Relaxed surfaces of Zr5C4O (R-3m)

Miller indices refer to the conventional cell with roughly a = 3.3 Å, c = 40.7 Å. A slab's termination, or an adsorbate's site, needn't be the most stable one. Unless it was free, the lattice is the bulk crystal's, which may come from another functional.

A (0001) slab (4 C, 1 O and 5 Zr atoms), relaxed in r2SCAN with the first 4 atoms held:
10
Lattice="3.325 0 0 -1.6625 2.8795 0 0 0 27.0755" pbc="T T F"
C 0 0 11.447
Zr 0 1.92 12.815
C 1.663 0.96 14.184
Zr 0 0 15.49
Zr 0 0 7.508
C 0 1.92 8.634
Zr 1.663 0.96 10.143
C 0 1.92 16.869
Zr 1.663 0.96 18.264
O 0 0 19.164

A (0001) slab (12 C, 3 O and 15 Zr atoms), relaxed in r2SCAN with the first 9 atoms held:
30
Lattice="5.7591 0 0 2.8795 4.9875 0 0 0 28.5204" pbc="T T F"
C 1.92 0 12.891
C 4.799 1.663 12.891
C 1.92 3.325 12.891
Zr 3.839 0 14.26
Zr 0.96 1.663 14.26
Zr 3.839 3.325 14.26
C 0 0 15.629
C 2.88 1.663 15.629
C 5.759 3.325 15.629
O 0 0 7.845
O 2.88 1.663 7.845
Zr 1.834 0.149 8.884
Zr 4.714 1.515 8.885
Zr 2.091 3.325 8.884
C 6.717 1.666 10.127
C 3.844 3.325 10.127
C 6.717 4.983 10.126
Zr 0 0 11.622
Zr 2.88 1.663 11.622
Zr 5.759 3.325 11.566
Zr 4.799 1.662 16.891
Zr 7.678 3.325 16.93
Zr 4.8 4.987 16.93
C 3.855 0.026 18.406
C 6.689 1.662 18.407
C 3.854 3.299 18.407
Zr 5.702 0.098 19.602
Zr 2.993 1.662 19.602
Zr 5.702 3.226 19.601
O 4.799 1.663 20.688
